Relaxed surfaces of Hf3CuO (Cmcm)

Miller indices refer to the conventional cell with roughly a = 3.3 Å, b = 10.9 Å, c = 8.7 Å. A slab's termination, or an adsorbate's site, needn't be the most stable one. Unless it was free, the lattice is the bulk crystal's, which may come from another functional.

A (130) slab (10 Cu, 30 Hf and 10 O atoms), relaxed in r2SCAN:
50
Lattice="7.3912 0 0 0 8.6773 0 0 0 26.065" pbc="T T F"
Cu 1.983 6.508 7.571
Hf 4.614 6.508 7.905
O 5.141 -0.001 8.042
O 5.141 4.339 8.042
Hf 7.296 4.774 7.987
Hf 7.296 8.242 7.987
Hf 2.974 0.524 8.43
Hf 2.974 3.815 8.43
Cu 0.868 2.169 8.488
Hf 5.562 2.169 8.732
Cu 7.169 6.508 9.888
Hf 2.459 6.508 10.098
Hf 5.102 4.817 10.387
Hf 5.102 8.199 10.387
O 2.867 0.03 10.594
O 2.867 4.309 10.594
Hf 0.664 0.51 10.733
Hf 0.664 3.829 10.733
Hf 3.417 2.169 10.986
Cu 6.026 2.169 11.333
Cu 4.816 6.508 12.456
Hf 0.161 6.508 12.567
Hf 2.799 4.767 12.768
Hf 2.799 8.249 12.768
O 0.618 0 13.033
O 0.618 4.339 13.033
Hf 5.828 0.429 13.297
Hf 5.828 3.91 13.297
Hf 1.075 2.169 13.499
Cu 3.811 2.169 13.609
Cu 2.601 6.508 14.732
Hf 5.21 6.508 15.079
Hf 0.572 4.848 15.332
Hf 0.572 8.168 15.332
O 5.76 4.369 15.471
O 5.76 8.647 15.471
Hf 3.525 0.478 15.678
Hf 3.525 3.86 15.678
Hf 6.168 2.169 15.967
Cu 1.458 2.169 16.177
Hf 3.065 6.508 17.333
Hf 5.653 4.863 17.635
Cu 0.368 6.508 17.577
Hf 5.653 8.153 17.635
O 3.486 0.001 18.023
O 3.486 4.338 18.023
Hf 1.331 0.435 18.078
Hf 1.331 3.904 18.078
Hf 4.013 2.169 18.16
Cu 6.644 2.169 18.494

A (023) slab (20 Cu, 60 Hf and 20 O atoms), relaxed in r2SCAN:
100
Lattice="6.6709 0 0 1.6677 18.4847 0 0 0 27.7697" pbc="T T F"
O 1.655 16.529 7.741
Cu 3.607 13.048 8.343
Cu 6.393 13.051 8.339
Hf 3.294 17.497 8.478
Hf 6.703 17.507 8.521
Hf 1.678 4.337 8.627
Hf 1.67 8.133 8.608
Hf 5.003 7.947 8.716
O 3.349 9.518 8.67
O 6.658 9.516 8.668
Hf 5 4.478 8.753
Hf 3.349 1.702 8.945
Hf 6.668 1.69 8.991
Hf 1.668 11.1 9.038
Hf 1.667 14.865 8.989
Hf 5.003 10.927 9.061
Hf 4.994 15.122 9.164
Cu 3.188 6.254 9.468
Cu 6.82 6.253 9.461
O 1.679 2.724 10.113
O 4.998 2.701 10.103
Cu 4.958 17.805 10.603
Cu 1.712 17.847 10.669
Hf 3.315 9.129 11.003
Hf 6.692 9.115 10.994
Hf 3.331 12.875 10.965
Hf 6.669 12.89 10.956
Hf 3.343 3.775 11.224
Hf 6.667 3.776 11.206
O 1.661 14.412 11.249
O 5.004 14.451 11.312
Hf 5.004 6.421 11.501
Hf 1.671 6.452 11.589
Hf 3.295 15.926 11.587
Hf 6.706 15.954 11.574
Hf 4.983 1.122 11.654
Hf 1.691 1.168 11.676
Cu 1.645 11.031 11.956
Cu 5.023 11.016 11.956
O 3.354 7.549 12.627
O 6.654 7.554 12.629
Cu 1.642 4.159 13.29
Cu 5.034 4.168 13.299
Hf 1.657 13.942 13.482
Hf 5.008 13.926 13.474
Hf 1.661 17.699 13.591
Hf 5.01 17.724 13.607
Hf 5.001 8.649 13.693
Hf 1.672 8.655 13.713
O 1.668 0.73 13.885
O 5.003 0.73 13.885
Hf 3.331 11.291 14.057
Hf 6.673 11.296 14.076
Hf 3.342 2.246 14.179
Hf 6.664 2.221 14.163
Hf 3.346 6.003 14.288
Hf 6.666 6.019 14.296
Cu 3.361 15.786 14.48
Cu 6.64 15.777 14.471
O 1.649 12.396 15.142
O 5.02 12.392 15.14
Cu 3.358 8.914 15.814
Cu 6.651 8.929 15.814
Hf 1.644 0.292 16.093
Hf 5.023 0.338 16.116
Hf 1.708 4.019 16.183
Hf 4.968 3.991 16.195
Hf 3.333 13.493 16.18
Hf 6.671 13.524 16.268
O 3.342 5.533 16.52
O 6.67 5.494 16.458
Hf 1.66 16.17 16.546
Hf 5.007 16.169 16.564
Hf 1.672 7.071 16.805
Hf 5.005 7.056 16.813
Hf 1.689 10.816 16.766
Hf 4.982 10.83 16.776
Cu 3.291 2.098 17.101
Cu 6.716 2.14 17.167
O 3.324 17.222 17.657
O 6.676 17.244 17.666
Cu 1.815 13.691 18.302
Cu 4.854 13.692 18.309
Hf 6.68 4.824 18.606
Hf 3.335 8.846 18.731
Hf 6.672 9.018 18.709
Hf 3.336 5.08 18.781
Hf 1.654 18.244 18.825
Hf 5.006 18.255 18.779
Hf 6.674 15.467 19.017
O 1.654 10.428 19.099
O 5.016 10.429 19.101
Hf 6.671 11.998 19.054
Hf 3.325 15.608 19.143
Hf 4.971 2.438 19.249
Hf 3.333 11.812 19.161
Hf 1.709 2.448 19.291
Cu 1.396 6.897 19.427
Cu 5.281 6.894 19.431
O 3.349 3.416 20.029

A (010) slab (12 Cu, 36 Hf and 12 O atoms), relaxed in r2SCAN:
60
Lattice="6.6709 0 0 0 8.6773 0 0 0 31.3213" pbc="T T F"
O 0.018 4.466 7.744
O 0.018 8.55 7.744
Hf 0.015 6.508 8.016
Hf 3.354 6.508 8.672
Hf 5.018 0.43 8.828
Hf 5.018 3.909 8.828
Hf 1.64 0.469 8.91
Hf 1.64 3.87 8.91
Cu 3.424 2.169 10.126
Cu 6.554 2.169 10.166
Cu 1.368 6.508 10.282
Cu 5.304 6.508 10.302
Hf 3.315 4.85 11.376
Hf 3.315 8.166 11.376
Hf 0.016 4.706 11.54
Hf 0.016 8.31 11.54
Hf 1.703 2.169 12.228
Hf 4.964 2.169 12.332
O 1.682 0.001 12.948
O 4.987 0.001 12.942
O 1.682 4.338 12.948
O 4.987 4.338 12.942
Hf 5.026 6.508 13.509
Hf 1.638 6.508 13.619
Hf 3.322 0.443 14.347
Hf 3.322 3.896 14.347
Hf 0.013 0.495 14.435
Hf 0.013 3.844 14.435
Cu 1.785 2.169 15.659
Cu 4.889 2.169 15.657
Cu 3.45 6.508 15.664
Cu 6.553 6.508 15.662
Hf 1.655 4.834 16.886
Hf 1.655 8.182 16.886
Hf 5.017 4.781 16.974
Hf 5.017 8.235 16.974
Hf 0.03 2.169 17.702
Hf 3.312 2.169 17.812
O 3.352 -0.001 18.38
O 3.352 4.339 18.38
O 6.656 4.34 18.374
O 6.656 8.676 18.374
Hf 3.374 6.508 18.989
Hf 6.636 6.508 19.093
Hf 1.652 0.367 19.781
Hf 1.652 3.972 19.781
Hf 5.024 0.511 19.945
Hf 5.024 3.827 19.945
Cu 0.299 2.169 21.039
Cu 3.035 2.169 21.019
Cu 1.784 6.508 21.155
Cu 4.915 6.508 21.195
Hf 0.028 4.808 22.412
Hf 0.028 8.208 22.412
Hf 3.321 4.769 22.494
Hf 3.321 8.247 22.494
Hf 4.985 2.169 22.65
Hf 1.653 2.169 23.305
O 1.65 0.127 23.577
O 1.65 4.211 23.577

A (112) slab (20 Cu, 60 Hf and 20 O atoms), relaxed in r2SCAN:
100
Lattice="10.9452 0 0 -2.0329 11.1976 0 0 0 27.8477" pbc="T T F"
O 3.461 1.018 7.75
O 8.842 0.645 7.897
Cu -0.294 3.719 8.204
Cu -1.33 9.092 8.247
Hf 1.988 2.33 8.252
Hf 0.979 7.902 8.256
Hf 5.117 1.616 8.731
Hf 7.193 7.944 8.737
Hf 8.273 2.425 8.774
Hf 4.095 7.194 8.797
Hf 10.582 0.321 8.879
Hf 6.424 4.994 8.945
Hf 5.461 10.589 8.909
Hf 9.468 5.968 9.056
Cu 3.078 9.56 9.242
Cu 4.04 3.986 9.327
Hf 0.779 10.794 9.284
Hf 1.738 5.246 9.423
O 1.401 1.271 10.033
O 6.938 1.222 10.091
O 5.849 6.827 10.127
O 0.382 6.892 10.082
Cu 7.598 9.785 10.636
Hf -0.013 2.928 10.667
Hf -1.002 8.529 10.736
Cu 8.579 4.183 10.76
Hf 3.162 2.202 11.206
Hf 2.161 7.827 11.165
Hf 6.232 3.047 11.271
Hf 5.217 8.653 11.298
Hf 5.485 0.042 11.401
Hf 4.466 5.652 11.452
Hf 7.585 6.553 11.478
Hf 8.592 0.901 11.569
Hf 0.751 0.24 11.911
Cu 2.086 4.548 11.997
Hf -0.255 5.841 11.959
Cu 1.05 10.171 11.994
O 10.331 1.885 12.634
O 4.877 1.838 12.651
O 3.847 7.452 12.666
O 9.29 7.498 12.65
Hf 8.942 3.527 13.329
Cu 6.579 4.821 13.299
Hf 7.893 9.166 13.3
Cu 5.502 10.411 13.372
Hf 1.094 2.811 13.751
Hf 4.211 3.66 13.841
Hf 0.078 8.405 13.766
Hf 3.171 9.253 13.833
Hf 3.473 0.717 14.015
Hf 2.433 6.311 14.007
Hf 6.566 1.565 14.082
Hf 5.55 7.159 14.097
Hf 9.696 0.804 14.547
Cu 0.065 5.149 14.549
Hf 8.647 6.443 14.519
Cu -0.891 10.757 14.476
O 2.797 2.518 15.182
O 8.299 2.472 15.197
O 1.767 8.132 15.197
O 7.258 8.085 15.214
Hf 6.899 4.13 15.888
Cu 4.557 5.422 15.851
Hf 5.893 9.73 15.937
Cu 3.561 10.997 15.854
Hf 8.997 9.069 16.278
Hf 10.004 3.417 16.369
Hf 2.178 4.318 16.396
Hf 1.158 9.928 16.447
Hf 1.427 1.317 16.55
Hf 0.412 6.923 16.577
Hf 3.481 7.768 16.642
Hf 4.483 2.143 16.683
Hf 7.646 1.441 17.112
Cu 9.01 5.787 17.088
Cu 9.991 0.185 17.212
Hf 6.656 7.042 17.181
O 0.795 3.143 17.721
O 6.262 3.078 17.765
O -0.294 8.748 17.757
O 5.243 8.699 17.815
Hf 4.906 4.724 18.425
Cu 2.604 5.984 18.521
Cu 3.565 0.41 18.606
Hf 3.832 10.374 18.564
Hf 8.121 4.002 18.791
Hf 0.219 4.976 18.902
Hf -0.85 10.579 18.939
Hf 7.007 9.649 18.969
Hf 10.396 2.026 19.111
Hf 2.548 2.776 19.051
Hf 9.316 7.545 19.074
Hf 1.527 8.354 19.116
Cu 7.974 0.878 19.601
Hf 5.665 2.068 19.592
Cu 6.938 6.251 19.644
Hf 4.656 7.64 19.595
O 8.747 9.325 19.95
O 3.183 8.952 20.098

A (132) slab (10 Cu, 30 Hf and 10 O atoms), relaxed in r2SCAN:
50
Lattice="7.3912 0 0 -2.8757 9.9703 0 0 0 24.9368" pbc="T T F"
Cu 3.255 1.705 7.608
Hf 0.637 1.646 7.893
Hf 4.274 8.482 7.875
O 0.006 3.872 8.106
Hf 5.22 3.271 8.271
O 2.237 8.777 8.34
Hf 2.179 4.333 8.373
Cu 4.29 5.946 8.576
Hf 0.046 9.11 8.63
Hf -0.535 5.843 8.977
Hf 5.593 0.51 9.56
Hf 2.218 7.242 9.856
Cu 0.869 0.258 9.974
Hf 2.888 2.017 10.214
O 0.033 7.563 10.309
O 5.097 2.571 10.359
Hf -0.08 3.111 10.401
Hf -2.231 7.775 10.717
Cu 1.969 4.766 10.921
Hf 4.66 4.705 10.97
Hf 0.469 9.225 11.76
Cu 3.165 9.168 11.876
Hf -0.078 6.047 12.057
Hf 5.075 1.866 12.439
Hf 0.677 0.85 12.498
O 2.876 1.358 12.468
O 5.133 6.343 12.468
Hf 2.954 6.639 12.88
Cu -0.29 3.518 13.061
Hf 2.407 3.461 13.177
Cu 0.907 7.92 14.015
Hf -1.785 7.981 13.967
Hf 5.107 4.911 14.219
Hf 2.956 9.575 14.536
O 0.654 0.144 14.578
O 2.843 5.122 14.628
Hf 2.863 0.698 14.723
Cu 4.882 2.457 14.963
Hf 0.658 5.444 15.081
Hf 0.159 2.206 15.376
Hf 3.411 6.843 15.96
Hf 2.829 3.576 16.306
Cu -1.414 6.74 16.361
O 0.639 3.909 16.597
Hf 0.697 8.353 16.564
Hf -2.344 9.415 16.666
O 2.869 8.813 16.83
Hf 5.115 1.069 17.044
Hf 5.993 4.204 17.062
Cu 2.496 1.011 17.328

A (131) slab (10 Cu, 30 Hf and 10 O atoms), relaxed in r2SCAN with the first 19 atoms held:
50
Lattice="7.3912 0 0 2.2578 9.018 0 0 0 26.1672" pbc="T T F"
Hf 8.476 8.315 11.225
Hf 0.561 2.013 11.296
O 5.751 1.501 11.402
Cu 2.611 3.758 11.394
Cu 3.758 8.262 11.411
Hf 3.551 0.99 11.509
Hf 5.285 3.705 11.58
Hf 7.952 5.296 12.225
O 5.751 5.676 12.584
Hf 3.551 6.056 12.942
Hf 6.218 7.647 13.587
Hf 5.694 1.344 13.658
O 3.494 0.833 13.765
Cu 7.744 3.09 13.757
Cu 8.892 7.594 13.773
Hf 1.293 0.321 13.871
Hf 3.027 3.037 13.942
Hf 5.694 4.628 14.587
O 3.494 5.008 14.946
Hf 4.892 6.576 7.763
O 2.905 7.215 7.929
Hf 8.118 7.383 8.316
O 0.616 2.235 8.949
Cu 5.979 8.94 8.861
Hf 1 0.004 9.017
Hf 2.786 2.669 9.036
Cu 4.859 4.307 8.994
Hf 5.778 1.596 9.192
Hf 7.448 4.366 9.278
Hf 2.813 5.93 9.866
O 7.983 6.347 10.244
Hf 5.778 6.745 10.523
Hf 8.705 5.38 15.262
Cu 5.456 2.454 15.964
Hf 3.974 6.947 16.021
O 1.239 0.194 16.067
Hf 3.441 0.709 16.128
Cu 6.678 6.903 16.067
Hf 8.707 8.672 16.168
Hf 0.739 2.448 16.442
Hf 3.474 3.892 16.965
O 1.255 4.417 17.318
Hf 6.431 4.765 17.65
Hf 1.734 6.353 18.135
Hf 5.703 1.595 18.313
Hf 3.388 9.016 18.265
Hf 6.419 7.898 18.416
Cu 4.322 6.2 18.526
Cu 3.072 1.671 18.565
O 8.609 8.445 18.583

A (113) slab (20 Cu, 60 Hf and 20 O atoms), relaxed in r2SCAN:
100
Lattice="11.3806 0 0 -2.7577 12.9159 0 0 0 25.7122" pbc="T T F"
O 8.555 12.734 7.904
Hf 6.925 9.168 8.127
Hf 1.167 9.26 8.123
Hf 8.295 6.398 8.236
Hf 2.584 6.455 8.221
Cu -1.421 8.45 8.406
Cu 4.33 8.424 8.47
Cu 3.146 2.079 8.627
Cu 8.782 2.175 8.561
Hf -1.808 11.033 8.571
Hf 3.845 10.995 8.595
Hf 1.1 12.338 8.705
Hf 6.687 12.351 8.7
O 6.587 5.316 8.769
O 0.907 5.358 8.752
Hf 0.579 1.275 9.147
Hf 4.792 4.136 9.079
Hf -0.879 4.18 9.06
Hf 6.328 1.146 9.321
O 1.962 10.553 9.742
O 7.685 10.624 9.711
Hf 0.249 7.015 10.003
Hf 5.983 6.985 10.016
Hf 1.912 4.104 10.193
Hf 7.581 4.062 10.204
O 0.021 2.903 10.641
O 5.694 2.911 10.677
Cu 9.231 6.127 10.726
Cu 3.575 6.164 10.657
Hf 2.851 8.715 10.672
Hf 8.551 8.725 10.676
Cu -0.674 12.644 10.685
Hf 5.748 10.037 10.779
Hf 0.051 10.062 10.83
Cu 5.07 12.553 10.824
Hf 9.508 1.705 11.041
Hf 3.834 1.72 11.1
Hf 2.577 11.869 11.396
Hf 8.273 11.828 11.475
O 0.961 8.19 11.818
O 6.651 8.189 11.832
Hf -0.562 4.468 12.182
Hf 5.078 4.489 12.198
Hf 0.893 1.707 12.34
Hf 6.612 1.735 12.412
Cu 2.567 3.758 12.818
Cu 8.298 3.831 12.766
Hf 1.909 6.376 12.763
Hf 7.57 6.4 12.785
O 4.713 0.553 12.856
O 10.403 0.553 12.856
Hf -0.902 7.621 12.928
Hf 4.759 7.645 12.949
Cu -1.631 10.19 12.946
Cu 4.101 10.264 12.895
Hf 0.056 12.286 13.301
Hf 5.775 12.315 13.372
Hf 1.59 9.532 13.514
Hf 7.23 9.553 13.53
O 0.017 5.832 13.88
O 5.707 5.832 13.894
Hf 9.775 2.194 14.237
Hf 4.091 2.152 14.316
Hf 2.834 12.301 14.612
Hf 8.541 12.317 14.671
Cu 1.598 1.468 14.888
Hf 0.919 3.984 14.933
Hf 6.617 3.96 14.883
Cu 7.342 1.377 15.027
Hf 3.817 5.307 15.04
Hf 9.497 5.297 15.036
Cu 8.817 7.894 14.987
O 0.974 11.111 15.035
Cu 3.092 7.857 15.055
O 6.647 11.118 15.071
Hf 4.756 9.917 15.52
Hf -0.913 9.96 15.508
Hf 0.685 7.037 15.696
Hf 6.419 7.007 15.709
O 10.363 3.397 16.002
O 4.706 3.469 15.97
Hf 0.34 12.875 16.391
Hf 1.876 9.885 16.634
Hf 6.089 12.746 16.565
Hf 7.547 9.841 16.652
O 0.08 8.706 16.944
Hf -0.019 1.671 17.012
Hf 5.568 1.683 17.008
O 5.76 8.663 16.96
Hf 2.823 3.027 17.117
Hf 8.476 2.988 17.141
Cu 3.522 11.942 17.085
Cu 2.338 5.597 17.243
Cu -2.114 11.847 17.151
Cu 8.089 5.571 17.306
Hf -1.627 7.623 17.476
Hf 4.084 7.566 17.491
Hf 5.5 4.761 17.589
Hf -0.257 4.853 17.585
O 9.494 1.288 17.809

A (112) slab (10 Cu, 30 Hf and 10 O atoms), relaxed in r2SCAN with the first 16 atoms held:
50
Lattice="5.6903 0 0 1.9551 10.7691 0 0 0 27.8477" pbc="T T F"
Hf 0.903 2.672 11.972
Cu 2.589 4.774 11.994
O 4.713 1.607 12.639
O 5.69 6.992 12.639
Hf 2.832 0.543 13.306
Cu 3.102 9.21 13.284
Hf 4.107 3.465 13.774
Hf 3.809 6.673 13.854
Hf 6.594 5.422 13.994
Hf 6.296 8.63 14.074
Hf 5.616 0.783 14.542
Cu 1.611 2.885 14.563
O 4.713 5.103 15.209
O 5.69 10.488 15.209
Cu 2.124 7.321 15.854
Hf 3.809 9.423 15.875
O 7.612 10.7 7.876
Cu 3.084 2.283 8.247
Hf 4.731 4.318 8.257
Hf 6.014 7.176 8.804
Hf 2.911 9.142 8.841
Hf 5.785 10.46 8.779
Hf 0.578 1.603 8.872
Cu 3.453 6.615 9.23
Hf 1.842 4.539 9.437
O 5.677 3.481 10.08
O 6.714 8.943 10.083
Cu 2.08 0.347 10.684
Hf 3.815 2.416 10.695
Hf 5.06 5.409 11.148
Hf 4.8 8.571 11.278
Hf 1.898 7.315 11.426
Hf 7.286 10.511 11.554
Hf 3.107 1.577 16.366
Hf 2.821 4.801 16.435
Hf 5.63 3.537 16.583
Hf 5.331 6.723 16.624
Cu 0.585 1.01 17.135
Hf 6.611 9.68 17.11
O 3.717 3.23 17.738
O 4.736 8.587 17.787
Cu 1.185 5.509 18.465
Hf 2.858 7.517 18.552
Hf 4.167 10.587 18.796
Hf 1.794 2.969 18.906
Hf 4.602 1.699 19.093
Hf 4.394 4.868 19.153
Hf 5.67 7.901 19.594
Cu 7.341 9.923 19.594
O 4.129 6.648 20.075

A (001) slab (8 Cu, 24 Hf and 8 O atoms), relaxed in r2SCAN:
40
Lattice="5.6903 0 0 -1.9551 6.3779 0 0 0 32.3547" pbc="T T F"
O 0.448 0.127 7.717
Hf 0.942 2.035 8.167
Hf -0.01 5.233 8.218
Hf 4.142 3.021 9.636
Hf 3.117 6.182 9.583
Cu 2.664 0.872 9.736
Cu 1.681 3.954 9.746
Hf 0.875 1.994 11.378
Hf -0.084 5.223 11.376
O 4.709 3.193 11.822
O 3.706 6.364 11.799
Hf 3.805 1.163 12.314
Hf 2.83 4.361 12.314
Hf 0.615 0.185 14.008
Cu 2.131 2.406 14.01
Hf -0.369 3.379 14.004
Cu 1.164 5.581 14.011
Hf 3.807 1.168 15.724
Hf 2.833 4.357 15.724
O -0.002 0.003 16.178
O -0.976 3.185 16.176
Hf 0.906 2.021 16.631
Hf -0.075 5.21 16.631
Cu 2.582 0.783 18.345
Hf 4.098 3.004 18.347
Cu 1.594 3.986 18.344
Hf 3.127 6.188 18.35
Hf 0.908 2.026 20.041
Hf -0.072 5.206 20.041
O -1.951 6.374 20.533
O -0.948 3.202 20.555
Hf 3.837 1.195 20.977
Hf 2.842 4.344 20.979
Cu 2.049 2.317 22.618
Cu 1.077 5.613 22.608
Hf 0.571 0.168 22.719
Hf -0.359 3.385 22.772
Hf 2.768 4.334 24.137
Hf 3.771 1.154 24.188
O 4.265 3.062 24.638

A (112) slab (10 Cu, 30 Hf and 10 O atoms), relaxed in r2SCAN with the first 19 atoms held:
50
Lattice="5.6903 0 0 1.9551 10.7691 0 0 0 27.2024" pbc="T T F"
Hf 3.809 6.673 11.285
Hf 6.594 5.422 11.424
Hf 6.296 8.63 11.504
Hf 5.616 0.783 11.972
Cu 1.611 2.885 11.994
O 4.713 5.103 12.639
O 5.69 10.488 12.639
Cu 2.124 7.321 13.284
Hf 3.809 9.423 13.306
Hf 3.129 1.577 13.774
Hf 2.832 4.785 13.854
Hf 5.616 3.533 13.994
Hf 5.319 6.741 14.074
Hf 6.594 9.664 14.542
Cu 0.634 0.997 14.563
O 3.735 3.215 15.209
O 4.713 8.599 15.209
Cu 1.146 5.433 15.854
Hf 2.832 7.534 15.875
O 5.312 3.592 7.74
O 6.651 8.8 7.83
Cu 2.062 0.359 8.292
Hf 3.769 2.371 8.28
Hf 4.991 5.331 8.716
Hf 4.836 8.534 8.756
Hf 1.935 7.248 8.855
Hf 7.213 10.428 8.925
Hf 0.863 2.711 9.287
Cu 2.532 4.711 9.402
O 4.698 1.601 10.076
O 5.705 7.003 10.099
Hf 2.826 0.513 10.722
Cu 3.084 9.216 10.678
Hf 4.105 3.477 11.223
Hf 1.827 2.909 16.423
Hf 4.08 10.44 16.373
Hf 4.632 1.649 16.59
Hf 4.361 4.795 16.712
Hf 5.635 7.772 17.124
Cu 7.247 9.895 17.138
O 2.711 1.321 17.739
O 3.764 6.723 17.775
Hf 1.89 5.686 18.422
Cu 5.957 3.611 18.64
Hf 3.167 8.671 18.815
Hf 0.822 1.072 18.907
Hf 3.379 3.016 19.065
Hf 5.571 10.577 19.092
Hf 4.706 5.94 19.586
Cu 6.304 8.021 19.626

A (023) slab (10 Cu, 30 Hf and 10 O atoms), relaxed in r2SCAN with the first 16 atoms held:
50
Lattice="3.3354 0 0 1.6677 18.4847 0 0 0 27.1371" pbc="T T F"
Hf 1.668 6.502 11.515
Hf 3.335 15.914 11.606
Hf 1.668 1.189 11.672
Cu 1.668 11.002 11.975
O 3.335 7.571 12.608
Cu 1.668 4.139 13.24
Hf 1.668 13.953 13.544
Hf 1.668 17.712 13.61
Hf 1.668 8.639 13.7
O 1.668 0.73 13.885
Hf 3.335 11.306 14.069
Hf 3.335 2.233 14.16
Hf 3.335 5.993 14.226
Cu 3.335 15.806 14.529
O 1.668 12.374 15.162
Cu 3.335 8.943 15.794
O 1.668 16.569 7.82
Cu 3.335 13.011 8.364
Hf 1.668 4.436 8.643
Hf 1.668 8.059 8.639
Hf 3.335 17.482 8.57
O 3.335 9.527 8.665
Hf 3.335 1.785 8.95
Hf 1.668 11.018 9.059
Hf 1.668 14.932 9.122
Cu 3.335 6.275 9.441
O 1.668 2.745 10.091
Cu 1.668 17.846 10.707
Hf 3.335 9.143 10.985
Hf 3.335 12.857 11.014
Hf 3.335 3.822 11.182
O 1.668 14.402 11.324
Hf 1.668 0.344 16.117
Hf 1.668 4.011 16.125
Hf 3.335 13.511 16.274
O 3.335 5.507 16.421
Hf 1.668 16.18 16.595
Hf 1.668 7.047 16.766
Hf 1.668 10.806 16.783
Cu 3.335 2.166 17.155
O 3.335 17.265 17.689
Cu 1.668 13.671 18.352
Hf 3.335 4.911 18.624
Hf 3.335 8.887 18.706
Hf 1.668 18.307 18.806
O 1.668 10.376 19.094
Hf 3.335 11.865 19.121
Hf 3.335 15.542 19.089
Hf 1.668 2.449 19.265
Cu 1.668 6.845 19.452

A (012) slab (12 Cu, 36 Hf and 12 O atoms), relaxed in r2SCAN:
60
Lattice="3.3354 0 0 0 23.428 0 0 0 27.1665" pbc="T T F"
Cu 0 0.124 7.162
Hf 0 4.127 7.716
Hf 1.668 1.733 8.438
O 0 20.269 8.356
Hf 1.668 18.79 8.467
Hf 1.668 21.859 8.622
O 0 8.613 8.803
Hf 1.668 15.081 9.032
Cu 0 17.063 9.426
Cu 1.668 5.023 9.51
Hf 1.668 9.572 9.478
Hf 0 12.434 9.64
Hf 0 7.007 10.199
Hf 0 0.201 10.588
O 1.668 13.492 10.644
O 1.668 1.761 10.716
Hf 0 3.254 10.744
Hf 0 20.039 10.677
Hf 1.668 17.388 11.482
Cu 0 10.285 11.554
Hf 0 14.736 11.59
Cu 1.668 21.882 11.672
Hf 1.668 5.37 12.411
Hf 1.668 12.164 12.424
O 0 6.895 12.462
O 0 18.635 12.456
Hf 1.668 8.435 12.601
Hf 1.668 1.613 12.933
Hf 1.668 19.773 13.45
Cu 0 3.601 13.561
Cu 1.668 15.238 13.606
Hf 0 22.495 13.717
Hf 0 17.227 14.234
Hf 0 10.405 14.565
O 1.668 0.205 14.71
Hf 0 6.675 14.743
O 1.668 11.945 14.705
Hf 0 13.47 14.756
Cu 0 20.386 15.494
Hf 1.668 4.104 15.576
Cu 1.668 8.555 15.613
Hf 0 1.451 15.685
Hf 1.668 15.586 16.422
O 0 5.348 16.523
O 0 17.079 16.45
Hf 1.668 22.229 16.49
Hf 1.668 18.639 16.578
Hf 1.668 11.833 16.968
Hf 1.668 6.406 17.527
Cu 1.668 1.777 17.741
Hf 0 9.268 17.688
Cu 0 13.817 17.657
Hf 0 3.758 18.135
O 1.668 10.227 18.364
Hf 0 20.409 18.544
Hf 0 0.049 18.7
Hf 0 17.106 18.728
O 1.668 21.999 18.811
Hf 1.668 14.713 19.451
Cu 1.668 18.716 20.004
